Relaxed structures from a DFT study of Me2NNH2 adsorbed on α-cristobalite SiO2(101) with 4.9 single silanols per nm²

They can include metastable forms and reference structures, such as a clean host or a free molecule. Learned potentials proposed many of the starting structures, and made any amorphous part.

A slab (C2H24N2O64Si32), relaxed in r2SCAN+rVV10 with the first 40 atoms held:
124
Lattice="12.8567 0 0 -2.0524 12.6918 0 0 0 29" pbc="T T F"
H 7.08 2.814 5
H 3.353 5.987 5
H -0.375 9.16 5
H 8.755 12.333 5
H 1.73 0.184 5.474
H 10.859 3.357 5.474
H 7.132 6.53 5.474
H 3.405 9.703 5.474
O 5.86 1.102 6.332
O 2.133 4.275 6.332
O 11.262 7.448 6.332
O 7.535 10.621 6.332
Si 6.589 2.542 6.355
Si 2.862 5.715 6.355
Si -0.866 8.888 6.355
Si 8.264 12.061 6.355
Si 2.254 0.294 6.843
O 9.267 0.518 6.773
Si 11.383 3.467 6.843
O 5.539 3.691 6.773
Si 7.656 6.64 6.843
O 1.812 6.864 6.773
Si 3.929 9.813 6.843
O 10.941 10.037 6.773
O 0 2.816 6.898
O 9.129 5.989 6.898
O 5.402 9.162 6.898
O 1.675 12.335 6.898
Si 5.232 0.017 7.345
O 2.383 1.84 7.29
Si 1.505 3.19 7.345
O 11.512 5.013 7.29
Si 10.634 6.363 7.345
O 7.785 8.186 7.29
Si 6.907 9.536 7.345
O 4.058 11.358 7.29
O 7.806 2.577 7.414
O 4.078 5.75 7.414
O 0.351 8.923 7.414
O 9.48 12.096 7.414
Si 1.642 8.063 7.848
Si 9.105 1.72 7.856
O 10.408 2.674 7.864
Si 5.377 4.893 7.857
O 6.681 5.847 7.863
O 2.953 9.011 7.867
Si 10.785 11.24 7.85
O -0.774 12.199 7.863
O 5.259 0.674 8.812
O 1.542 3.839 8.819
O 10.678 7.006 8.819
O 6.905 10.12 8.859
O 1.356 7.485 9.325
O 8.926 1.16 9.363
O 5.192 4.332 9.363
O 10.628 10.671 9.355
O 0.081 2.165 10.211
O 9.201 5.349 10.218
O 1.83 11.643 10.229
Si 4.612 0.398 10.256
Si 0.869 3.58 10.254
Si 10.005 6.755 10.253
Si 6.283 9.908 10.339
O 5.486 8.506 10.399
O 3.552 1.57 10.599
O -0.159 4.774 10.595
O 9.001 7.975 10.579
O 5.307 11.147 10.685
Si 1.914 7.644 10.834
Si 9.406 1.377 10.897
Si 5.653 4.524 10.907
O 3.372 6.971 10.895
Si -1.733 10.896 10.882
O 10.88 0.767 11.143
O 7.138 3.932 11.14
O -0.262 10.296 11.149
O 2.078 9.2 11.236
O 9.522 2.946 11.273
O 5.743 6.074 11.344
O -1.64 12.462 11.261
O 5.784 0.464 11.361
Si 12.428 1.141 11.364
O 2.023 3.58 11.388
Si 8.68 4.32 11.366
O 11.155 6.761 11.39
Si 4.836 7.418 11.423
O 7.476 9.92 11.446
Si 1.304 10.608 11.37
Si 3.339 2.704 11.738
Si -0.385 5.892 11.746
Si 8.831 9.086 11.742
O 4.618 3.685 11.83
O 0.891 6.879 11.835
O 10.069 10.117 11.826
Si 5.037 12.3 11.797
O 8.37 0.602 11.866
O -0.193 1.842 12.821
O 8.907 5.04 12.818
O 1.58 11.282 12.83
O 4.663 7.987 12.906
H 0.722 1.813 13.14
H 9.819 5.018 13.142
H 2.513 11.299 13.103
O 2.981 1.98 13.156
O -0.741 5.156 13.157
H 8.688 7.371 13.163
O 8.704 8.337 13.186
O 4.622 11.688 13.228
H 3.349 1.1 13.297
H -0.416 4.255 13.27
H 5.363 8.197 13.582
H 5.186 11.063 13.774
H 7.225 9.012 14.313
N 6.338 8.876 14.798
H 3.844 9.309 15.085
N 5.753 10.15 15.086
H 7.578 11.125 15.383
H 6.548 8.39 15.674
C 4.468 9.915 15.74
H 3.984 10.874 15.916
C 6.634 10.978 15.907
H 6.166 11.951 16.062
H 4.598 9.398 16.702
H 6.83 10.512 16.883

A slab (C2H24N2O64Si32), relaxed in r2SCAN+rVV10 with the first 40 atoms held:
124
Lattice="12.8567 0 0 -2.0524 12.6918 0 0 0 29" pbc="T T F"
H 7.08 2.814 5
H 3.353 5.987 5
H -0.375 9.16 5
H 8.755 12.333 5
H 1.73 0.184 5.474
H 10.859 3.357 5.474
H 7.132 6.53 5.474
H 3.405 9.703 5.474
O 5.86 1.102 6.332
O 2.133 4.275 6.332
O 11.262 7.448 6.332
O 7.535 10.621 6.332
Si 6.589 2.542 6.355
Si 2.862 5.715 6.355
Si -0.866 8.888 6.355
Si 8.264 12.061 6.355
Si 2.254 0.294 6.843
O 9.267 0.518 6.773
Si 11.383 3.467 6.843
O 5.539 3.691 6.773
Si 7.656 6.64 6.843
O 1.812 6.864 6.773
Si 3.929 9.813 6.843
O 10.941 10.037 6.773
O 0 2.816 6.898
O 9.129 5.989 6.898
O 5.402 9.162 6.898
O 1.675 12.335 6.898
Si 5.232 0.017 7.345
O 2.383 1.84 7.29
Si 1.505 3.19 7.345
O 11.512 5.013 7.29
Si 10.634 6.363 7.345
O 7.785 8.186 7.29
Si 6.907 9.536 7.345
O 4.058 11.358 7.29
O 7.806 2.577 7.414
O 4.078 5.75 7.414
O 0.351 8.923 7.414
O 9.48 12.096 7.414
Si 1.643 8.063 7.847
Si 9.106 1.72 7.854
O 10.408 2.675 7.863
Si 5.377 4.893 7.856
O 6.681 5.847 7.863
O 2.953 9.011 7.867
Si 10.784 11.239 7.851
O -0.774 12.197 7.863
O 5.264 0.664 8.819
O 1.542 3.838 8.819
O 10.67 7.009 8.82
O 6.903 10.132 8.85
O 1.363 7.481 9.324
O 8.93 1.159 9.361
O 5.192 4.328 9.36
O 10.624 10.669 9.356
O 0.092 2.157 10.212
O 9.208 5.347 10.226
O 1.823 11.641 10.232
Si 4.614 0.391 10.264
Si 0.873 3.575 10.255
Si 10.008 6.755 10.26
Si 6.284 9.924 10.329
O 5.506 8.512 10.4
O 3.561 1.57 10.604
O -0.159 4.766 10.599
O 8.996 7.967 10.601
O 5.298 11.155 10.672
Si 1.928 7.639 10.83
Si 9.412 1.377 10.893
Si 5.661 4.522 10.901
O 3.39 6.974 10.889
Si -1.733 10.886 10.883
O 10.885 0.763 11.14
O 7.143 3.922 11.13
O -0.263 10.281 11.142
O 2.084 9.196 11.233
O 9.532 2.945 11.271
O 5.76 6.072 11.332
O -1.638 12.451 11.265
O 5.772 0.442 11.386
Si 12.434 1.134 11.364
O 2.03 3.58 11.386
Si 8.684 4.314 11.367
O 11.167 6.764 11.387
Si 4.856 7.418 11.417
O 7.49 9.962 11.418
Si 1.302 10.598 11.367
Si 3.346 2.707 11.739
Si -0.376 5.89 11.745
Si 8.818 9.097 11.743
O 4.624 3.69 11.83
O 0.907 6.869 11.83
O 10.075 10.104 11.834
Si 5.045 12.297 11.801
O 8.371 0.607 11.857
O -0.188 1.835 12.821
O 8.895 5.028 12.824
O 1.567 11.264 12.833
O 4.681 7.975 12.901
H 0.726 1.806 13.141
H 2.493 11.269 13.121
O 2.986 1.992 13.162
H 9.806 5.022 13.15
O -0.731 5.161 13.16
H 8.593 7.422 13.197
O 8.616 8.387 13.198
O 4.69 11.664 13.242
H 3.373 1.124 13.321
H -0.411 4.258 13.274
H 5.327 8.237 13.609
H 5.373 11.133 13.742
H 7.306 9.923 14.15
N 6.483 10.178 14.69
H 3.957 9.765 14.968
N 5.871 8.941 15.081
H 7.689 8.009 15.513
H 6.81 10.677 15.523
C 4.578 9.237 15.688
H 4.093 8.297 15.948
C 6.726 8.18 15.989
H 6.254 7.22 16.2
H 4.689 9.847 16.596
H 6.88 8.717 16.937

A slab (C2H24N2O64Si32), relaxed in r2SCAN+rVV10 with the first 40 atoms held:
124
Lattice="12.8567 0 0 -2.0524 12.6918 0 0 0 29" pbc="T T F"
H 7.08 2.814 5
H 3.353 5.987 5
H -0.375 9.16 5
H 8.755 12.333 5
H 1.73 0.184 5.474
H 10.859 3.357 5.474
H 7.132 6.53 5.474
H 3.405 9.703 5.474
O 5.86 1.102 6.332
O 2.133 4.275 6.332
O 11.262 7.448 6.332
O 7.535 10.621 6.332
Si 6.589 2.542 6.355
Si 2.862 5.715 6.355
Si -0.866 8.888 6.355
Si 8.264 12.061 6.355
Si 2.254 0.294 6.843
O 9.267 0.518 6.773
Si 11.383 3.467 6.843
O 5.539 3.691 6.773
Si 7.656 6.64 6.843
O 1.812 6.864 6.773
Si 3.929 9.813 6.843
O 10.941 10.037 6.773
O 0 2.816 6.898
O 9.129 5.989 6.898
O 5.402 9.162 6.898
O 1.675 12.335 6.898
Si 5.232 0.017 7.345
O 2.383 1.84 7.29
Si 1.505 3.19 7.345
O 11.512 5.013 7.29
Si 10.634 6.363 7.345
O 7.785 8.186 7.29
Si 6.907 9.536 7.345
O 4.058 11.358 7.29
O 7.806 2.577 7.414
O 4.078 5.75 7.414
O 0.351 8.923 7.414
O 9.48 12.096 7.414
Si 10.774 11.238 7.849
Si 9.107 1.72 7.85
O 10.408 2.677 7.862
Si 5.376 4.888 7.853
O 6.678 5.846 7.865
Si 1.652 8.069 7.859
O 2.956 9.019 7.863
O -0.775 12.187 7.866
O 5.282 0.642 8.828
O 1.532 3.828 8.826
O 10.667 7.005 8.823
O 6.904 10.171 8.829
O 5.178 4.286 9.34
O 10.517 10.669 9.338
O 8.931 1.153 9.35
O 1.476 7.543 9.383
O 0.076 2.158 10.237
O 9.172 5.354 10.212
O 1.741 11.667 10.208
Si 4.599 0.38 10.262
Si 0.868 3.571 10.268
Si 9.979 6.758 10.254
O 5.466 8.526 10.288
Si 6.25 9.946 10.284
O 3.575 1.597 10.557
O -0.14 4.787 10.607
O 8.969 7.97 10.587
O 5.243 11.155 10.636
Si 9.393 1.383 10.885
Si 5.642 4.498 10.877
Si 1.914 7.749 10.932
Si 11.033 10.857 10.859
O -0.353 10.22 10.994
O 7.124 3.914 11.131
O 10.859 0.765 11.154
O 9.524 2.954 11.248
O 5.734 6.068 11.223
O 3.383 7.145 11.214
O -1.687 12.418 11.256
O 5.728 0.388 11.417
Si 12.412 1.117 11.375
O 2.026 3.57 11.398
Si 8.666 4.315 11.356
O 11.129 6.75 11.393
Si 4.951 7.465 11.405
O 1.998 9.304 11.379
O 7.432 9.961 11.387
Si 1.15 10.686 11.362
Si 3.346 2.687 11.731
Si -0.393 5.907 11.749
Si 8.738 9.083 11.741
O 8.321 0.638 11.826
O 4.605 3.701 11.834
O 10.016 10.07 11.844
Si 5.039 12.279 11.796
O 0.855 6.932 11.851
O 1.202 11.517 12.747
O -0.195 1.802 12.837
O 8.886 5.02 12.814
O 5.23 8.059 12.893
H 3.196 0.938 13.087
O 3.029 1.894 13.121
H 6.159 8.211 13.119
O 8.386 8.335 13.148
H 0.719 1.769 13.152
H 9.79 4.976 13.156
O -0.724 5.176 13.168
H 8.683 7.422 13.241
H -0.399 4.275 13.28
O 4.945 11.633 13.266
H 4.43 10.813 13.452
H 1.656 11.247 13.602
H 1.791 8.899 13.874
H 3.171 7.884 14.326
C 2.562 8.735 14.623
N 3.421 9.909 14.712
N 2.593 11.05 14.982
H 3.205 11.864 14.957
H 5.04 8.86 15.49
H 2.08 8.517 15.59
C 4.438 9.732 15.744
H 5.084 10.609 15.77
H 2.196 10.987 15.925
H 3.984 9.579 16.736
